Relaxed structures: P2/c InNbO4(010) on R-3c GaF3(01-12)

1 cell of InNbO4(010) on 1 of GaF3(01-12), with [100] along [2-1-10]; the film is strained by +1.6% and −0.8% in the plane and −0.1% along its normal. The learned potential PET-MAD placed the film on the substrate, for up to three pairs of terminations. DFT then relaxed up to 6 Å on each side of the interface, with the rest of the substrate held and the rest of the film rigid, and the same atoms of each slab alone.

The interface (36 F, 12 Ga, 8 In, 8 Nb and 32 O atoms), relaxed in r2SCAN+rVV10:
96
Lattice="4.8291 0 0 0 5.2051 0 0 0 57.6" pbc="T T F"
F 1.796 4.509 7.131
F 3.488 2.786 8.349
F 4.035 0.238 8.407
Ga 2.459 4.38 8.74
Ga 4.826 1.753 9.079
F 1.561 0.807 9.345
F 0.973 3.287 9.356
F 3.027 4.224 10.604
F 4.108 1.61 10.764
F 1.517 2.462 11.97
F 0.891 5.069 11.964
Ga 2.425 4.059 12.41
Ga 0.007 1.45 12.487
F 3.293 0.453 12.927
F 3.95 3.056 12.927
F 0.657 1.268 14.212
F 1.757 3.871 14.212
F 3.293 2.083 15.497
F 3.95 4.686 15.497
Ga 0 1.087 15.978
Ga 2.415 3.69 15.978
F 1.536 0.091 16.459
F 0.879 2.693 16.459
F 4.172 0.906 17.744
F 3.072 3.508 17.744
F 1.536 1.721 19.029
F 0.879 4.324 19.029
Ga 0 0.725 19.51
Ga 2.415 3.327 19.51
F 3.95 2.331 19.991
F 3.293 4.934 19.991
F 0.657 0.543 21.276
F 1.757 3.146 21.276
F 3.293 1.359 22.561
F 3.95 3.961 22.561
Ga 0.003 0.365 23.01
Ga 2.421 2.958 23.057
F 0.867 1.975 23.466
F 1.523 4.562 23.522
F 4.155 0.238 24.762
F 3.015 2.733 24.842
F 1.467 1.073 25.948
F 0.77 3.527 25.97
Ga 0.039 5.174 26.458
Ga 2.277 2.628 26.649
F 3.252 4.225 26.792
F 3.82 1.44 27.229
F 1.082 5.016 28.01
O 1.692 2.416 28.477
O 3.916 4.084 29.112
In 2.773 0.706 29.263
Nb 0.484 3.27 29.87
O 4.355 1.578 30.301
O 1.589 4.766 30.511
O 1.616 2.179 31.439
O 4.352 4.168 31.648
Nb 0.487 0.613 32.02
In 2.858 3.246 32.798
O 4.071 1.457 33.139
O 1.747 5.069 33.205
O 1.736 2.459 34.537
O 4.069 4.049 34.534
In 2.902 0.651 34.878
Nb 0.486 3.254 35.703
O 4.277 1.623 36.143
O 1.526 4.883 36.141
O 1.526 2.28 37.324
O 4.276 4.227 37.323
Nb 0.486 0.651 37.762
In 2.9 3.254 38.589
O 4.068 1.447 38.932
O 1.737 5.062 38.931
O 1.736 2.459 40.313
O 4.069 4.049 40.309
In 2.902 0.651 40.654
Nb 0.486 3.254 41.479
O 4.277 1.623 41.919
O 1.526 4.883 41.917
O 1.526 2.28 43.1
O 4.276 4.227 43.099
Nb 0.486 0.651 43.538
In 2.9 3.254 44.365
O 4.068 1.447 44.708
O 1.737 5.062 44.707
O 1.74 2.456 46.066
O 4.065 4.053 46.062
In 2.902 0.651 46.441
Nb 0.487 3.255 47.208
O 4.266 1.655 47.692
O 1.538 4.848 47.691
O 1.54 2.218 48.84
O 4.258 4.291 48.836
Nb 0.478 0.656 49.396
In 2.897 3.26 49.927
O 4.151 1.652 50.476
O 1.637 4.862 50.475

The strained slab of P2/c InNbO4(010) alone (8 In, 8 Nb and 32 O atoms), relaxed in r2SCAN+rVV10:
48
Lattice="4.8291 0 0 0 5.2051 0 0 0 35.84" pbc="T T F"
O 1.639 2.268 7.066
O 4.156 4.251 7.066
In 2.898 0.657 7.601
Nb 0.483 3.259 8.149
O 4.248 1.694 8.711
O 1.549 4.824 8.71
O 1.534 2.252 9.845
O 4.263 4.263 9.845
Nb 0.485 0.655 10.325
In 2.899 3.257 11.101
O 4.065 1.455 11.476
O 1.734 5.061 11.476
O 1.734 2.462 12.835
O 4.066 4.052 12.832
In 2.9 0.654 13.177
Nb 0.484 3.257 14.002
O 4.275 1.626 14.442
O 1.524 4.886 14.44
O 1.524 2.283 15.623
O 4.273 4.23 15.622
Nb 0.484 0.654 16.061
In 2.898 3.257 16.888
O 4.066 1.45 17.231
O 1.735 5.065 17.23
O 1.734 2.462 18.611
O 4.066 4.052 18.608
In 2.9 0.654 18.953
Nb 0.484 3.257 19.778
O 4.275 1.626 20.218
O 1.524 4.886 20.216
O 1.524 2.283 21.399
O 4.273 4.23 21.398
Nb 0.484 0.654 21.837
In 2.898 3.257 22.663
O 4.066 1.45 23.006
O 1.735 5.065 23.006
O 1.738 2.459 24.364
O 4.062 4.056 24.361
In 2.899 0.654 24.74
Nb 0.484 3.258 25.507
O 4.264 1.658 25.991
O 1.536 4.851 25.989
O 1.538 2.221 27.139
O 4.255 4.293 27.135
Nb 0.476 0.658 27.695
In 2.894 3.263 28.226
O 4.149 1.655 28.775
O 1.635 4.864 28.774
